Relaxed structures: Cmcm Y3Ge4(001) on F-43m AlP(110)

2 cells of Y3Ge4(001) on 2 of AlP(110), with [100] along [1-10]; the film is strained by +2.8% and −5.0% in the plane and +1.2% along its normal. The learned potential PET-MAD placed the film on the substrate, for up to three pairs of terminations. DFT then relaxed up to 6 Å on each side of the interface, with the rest of the substrate held and the rest of the film rigid, and the same atoms of each slab alone.

The interface (20 Al, 16 Ge, 20 P and 12 Y atoms), relaxed in r2SCAN+rVV10:
68
Lattice="3.8633 0 0 0 10.9272 0 0 0 46.08" pbc="T T F"
P 3.858 1.223 6.881
P 3.858 6.686 6.881
Al 1.927 2.326 7.488
Al 1.927 7.79 7.488
Al 3.863 0.003 8.903
Al 3.863 5.467 8.903
P 1.93 4.099 8.998
P 1.93 9.562 8.998
P 0 1.342 10.896
Al 1.933 2.717 10.935
P 0 6.806 10.896
Al 1.933 8.181 10.935
Al 0 0 12.843
P 1.932 4.098 12.843
Al 0 5.464 12.843
P 1.932 9.561 12.843
P 0 1.366 14.774
Al 1.932 2.732 14.774
P 0 6.83 14.774
Al 1.932 8.195 14.774
Al 0 0 16.706
P 1.932 4.098 16.706
Al 0 5.464 16.706
P 1.932 9.561 16.706
P 0 1.366 18.638
Al 1.932 2.732 18.638
P 0 6.83 18.638
Al 1.932 8.195 18.638
Al 3.833 0 20.576
P 1.96 4.103 20.56
Al 0.027 5.467 20.58
P 1.901 9.563 20.562
P 3.85 1.375 22.516
Al 1.891 2.748 22.491
P 0.008 6.84 22.524
Al 1.967 8.214 22.499
Al 0.294 0.009 24.424
P 1.602 4.042 24.428
Al 3.557 5.467 24.428
P 2.249 9.507 24.439
Y 2.971 2.819 26.496
Y 0.809 8.29 26.476
Ge 2.706 6.02 26.74
Ge 1.075 0.554 26.757
Ge 0.952 2.283 28.667
Ge 2.835 7.746 28.657
Y 0.894 5.206 28.767
Y 2.892 10.665 28.776
Ge 0.937 0.541 30.787
Ge 2.849 6.003 30.781
Y 2.855 2.826 30.94
Y 0.932 8.286 30.939
Ge 0.927 4.736 32.318
Ge 2.859 10.199 32.318
Y 0.927 1.098 33.704
Y 2.859 6.561 33.704
Ge 2.861 3.397 33.872
Ge 0.929 8.861 33.872
Ge 2.855 1.677 35.932
Y 0.928 4.231 35.86
Ge 0.924 7.141 35.932
Y 2.86 9.694 35.86
Ge 2.86 3.354 37.906
Ge 0.928 8.818 37.906
Y 0.923 1.002 38.124
Y 2.855 6.466 38.124
Ge 0.924 4.17 39.228
Ge 2.856 9.634 39.228

The strained slab of Cmcm Y3Ge4(001) alone (16 Ge and 12 Y atoms), relaxed in r2SCAN+rVV10:
28
Lattice="3.8633 0 0 0 10.9272 0 0 0 25.6" pbc="T T F"
Ge 0.926 0.618 6.514
Y 2.858 2.848 6.491
Ge 2.857 6.081 6.514
Y 0.926 8.311 6.491
Ge 0.926 2.208 8.545
Ge 2.858 7.672 8.546
Y 0.926 5.183 8.596
Y 2.858 10.647 8.596
Ge 0.926 0.498 10.642
Ge 2.858 5.962 10.642
Y 2.858 2.793 10.802
Y 0.926 8.257 10.802
Ge 0.926 4.673 12.184
Ge 2.857 10.136 12.184
Y 0.925 1.035 13.571
Y 2.857 6.499 13.571
Ge 2.859 3.335 13.739
Ge 0.928 8.798 13.739
Y 0.927 4.168 15.726
Y 2.859 9.632 15.726
Ge 2.854 1.615 15.799
Ge 0.922 7.078 15.799
Ge 2.858 3.292 17.773
Ge 0.926 8.756 17.773
Y 0.922 0.94 17.991
Y 2.853 6.404 17.991
Ge 0.922 4.108 19.094
Ge 2.854 9.571 19.094

The interface (20 Al, 16 Ge, 20 P and 12 Y atoms), relaxed in r2SCAN+rVV10:
68
Lattice="3.8633 0 0 0 10.9272 0 0 0 46.08" pbc="T T F"
P 3.858 1.223 6.996
P 3.858 6.686 6.996
Al 1.927 2.326 7.604
Al 1.927 7.79 7.604
Al 3.863 0.003 9.019
Al 3.863 5.467 9.019
P 1.93 4.099 9.113
P 1.93 9.562 9.113
P 0 1.342 11.012
P 0 6.806 11.012
Al 1.933 2.717 11.051
Al 1.933 8.181 11.051
Al 0 0 12.959
P 1.932 4.098 12.959
Al 0 5.464 12.959
P 1.932 9.561 12.959
P 0 1.366 14.89
Al 1.932 2.732 14.89
P 0 6.83 14.89
Al 1.932 8.195 14.89
Al 0 0 16.822
P 1.932 4.098 16.822
Al 0 5.464 16.822
P 1.932 9.561 16.822
P 0 1.366 18.753
Al 1.932 2.732 18.753
P 0 6.83 18.753
Al 1.932 8.195 18.753
P 1.899 4.089 20.689
Al 3.831 5.453 20.683
P 1.961 9.553 20.688
Al 0.029 10.918 20.684
P 0.014 1.368 22.612
Al 1.978 2.739 22.633
P 3.843 6.831 22.611
Al 1.879 8.201 22.631
Al 3.497 0.004 24.497
Al 0.354 5.467 24.496
P 2.292 4.028 24.573
P 1.56 9.492 24.569
Ge 2.948 1.058 26.762
Ge 0.886 6.521 26.763
Y 0.867 3.365 26.877
Y 2.965 8.826 26.88
Ge 2.812 5.372 28.102
Ge 1.021 10.835 28.101
Y 2.915 1.565 29.677
Y 0.917 7.029 29.679
Ge 0.967 3.817 29.893
Ge 2.863 9.281 29.894
Ge 0.949 2.222 31.874
Y 2.881 4.737 31.875
Ge 2.881 7.686 31.874
Y 0.95 10.201 31.875
Ge 0.95 3.918 33.914
Ge 2.881 9.381 33.914
Y 2.884 1.622 34.082
Y 0.952 7.086 34.082
Ge 2.884 5.262 35.493
Ge 0.953 10.725 35.493
Y 0.952 3.44 36.858
Y 2.883 8.903 36.858
Ge 2.884 1.14 37.036
Ge 0.952 6.603 37.036
Y 0.952 0.324 39.044
Y 2.884 5.787 39.044
Ge 2.878 2.644 39.129
Ge 0.946 8.108 39.129

The strained slab of Cmcm Y3Ge4(001) alone (16 Ge and 12 Y atoms), relaxed in r2SCAN+rVV10:
28
Lattice="3.8633 0 0 0 10.9272 0 0 0 25.92" pbc="T T F"
Ge 2.872 1.443 6.579
Ge 0.94 6.909 6.576
Y 0.94 3.596 7.217
Y 2.872 9.06 7.216
Ge 0.94 0.371 7.741
Ge 2.872 5.835 7.737
Y 2.873 1.528 9.799
Y 0.941 6.992 9.797
Ge 0.94 3.784 10.105
Ge 2.872 9.247 10.105
Ge 0.94 2.159 12.039
Y 2.872 4.674 12.041
Ge 2.872 7.623 12.039
Y 0.941 10.138 12.041
Ge 0.941 3.855 14.079
Ge 2.872 9.318 14.079
Y 2.875 1.559 14.248
Y 0.943 7.023 14.248
Ge 2.875 5.199 15.658
Ge 0.944 10.663 15.658
Y 0.943 3.377 17.023
Y 2.874 8.841 17.023
Ge 2.875 1.077 17.201
Ge 0.943 6.541 17.201
Y 0.943 0.261 19.209
Y 2.875 5.724 19.209
Ge 2.869 2.582 19.294
Ge 0.937 8.045 19.294

The interface (20 Al, 16 Ge, 20 P and 12 Y atoms), relaxed in r2SCAN+rVV10:
68
Lattice="3.8633 0 0 0 10.9272 0 0 0 46.08" pbc="T T F"
P 3.858 1.223 7.096
P 3.858 6.686 7.096
Al 1.927 2.326 7.703
Al 1.927 7.79 7.703
Al 3.863 0.003 9.118
Al 3.863 5.467 9.118
P 1.93 4.099 9.213
P 1.93 9.562 9.213
P 0 1.342 11.111
Al 1.933 2.717 11.15
P 0 6.806 11.111
Al 1.933 8.181 11.15
Al 0 0 13.058
P 1.932 4.098 13.058
Al 0 5.464 13.058
P 1.932 9.561 13.058
P 0 1.366 14.989
Al 1.932 2.732 14.989
P 0 6.83 14.989
Al 1.932 8.195 14.989
Al 0 0 16.921
P 1.932 4.098 16.921
Al 0 5.464 16.921
P 1.932 9.561 16.921
P 0 1.366 18.853
Al 1.932 2.732 18.853
P 0 6.83 18.853
Al 1.932 8.195 18.853
Al 0.065 0.018 20.805
P 1.981 4.064 20.819
Al 0.048 5.428 20.751
P 1.996 9.574 20.785
P 0.097 6.85 22.625
Al 2.025 8.213 22.721
P 0.119 1.358 22.772
Al 2.056 2.716 22.795
Al 0.227 5.484 24.499
P 1.972 9.452 24.703
Al 0.018 10.847 24.667
P 2.161 4.083 24.765
Ge 2.369 1.538 26.301
Ge 0.384 6.921 26.531
Y 0.417 3.703 27.186
Y 2.318 9.075 27.478
Ge 0.439 0.438 27.582
Ge 2.324 6.043 27.839
Y 2.365 1.343 29.637
Ge 2.348 4.299 29.633
Ge 0.414 9.778 29.726
Y 0.404 6.862 29.814
Ge 0.415 0.505 31.737
Ge 2.346 5.969 31.737
Y 0.417 3.673 31.905
Y 2.349 9.137 31.905
Ge 2.348 1.845 33.294
Ge 0.416 7.308 33.294
Y 0.417 0.005 34.682
Y 2.348 5.469 34.682
Ge 0.416 3.166 34.814
Ge 2.348 8.63 34.814
Y 2.351 2.384 36.873
Ge 0.416 4.864 36.908
Y 0.419 7.847 36.873
Ge 2.347 10.327 36.908
Y 0.416 0.015 38.971
Ge 0.417 3.256 38.953
Y 2.347 5.478 38.971
Ge 2.349 8.72 38.953

The strained slab of Cmcm Y3Ge4(001) alone (16 Ge and 12 Y atoms), relaxed in r2SCAN+rVV10:
28
Lattice="3.8633 0 0 0 10.9272 0 0 0 25.6" pbc="T T F"
Ge 2.86 1.57 6.593
Ge 0.929 7.204 6.724
Ge 2.861 5.877 7.476
Ge 0.929 0.515 7.705
Y 0.929 3.639 7.688
Y 2.861 9.197 7.655
Ge 2.861 4.4 9.814
Y 0.929 6.869 9.85
Ge 0.929 9.833 9.835
Y 2.86 1.443 9.88
Ge 0.927 0.554 11.86
Ge 2.859 6.018 11.86
Y 0.93 3.723 12.028
Y 2.861 9.186 12.028
Ge 2.86 1.894 13.417
Ge 0.929 7.357 13.417
Y 0.93 0.054 14.805
Y 2.861 5.518 14.805
Ge 0.929 3.215 14.937
Ge 2.861 8.679 14.937
Y 2.864 2.433 16.996
Ge 0.928 4.913 17.031
Y 0.932 7.896 16.996
Ge 2.86 10.376 17.031
Y 0.928 0.064 19.094
Ge 0.93 3.306 19.076
Y 2.86 5.527 19.094
Ge 2.861 8.769 19.076
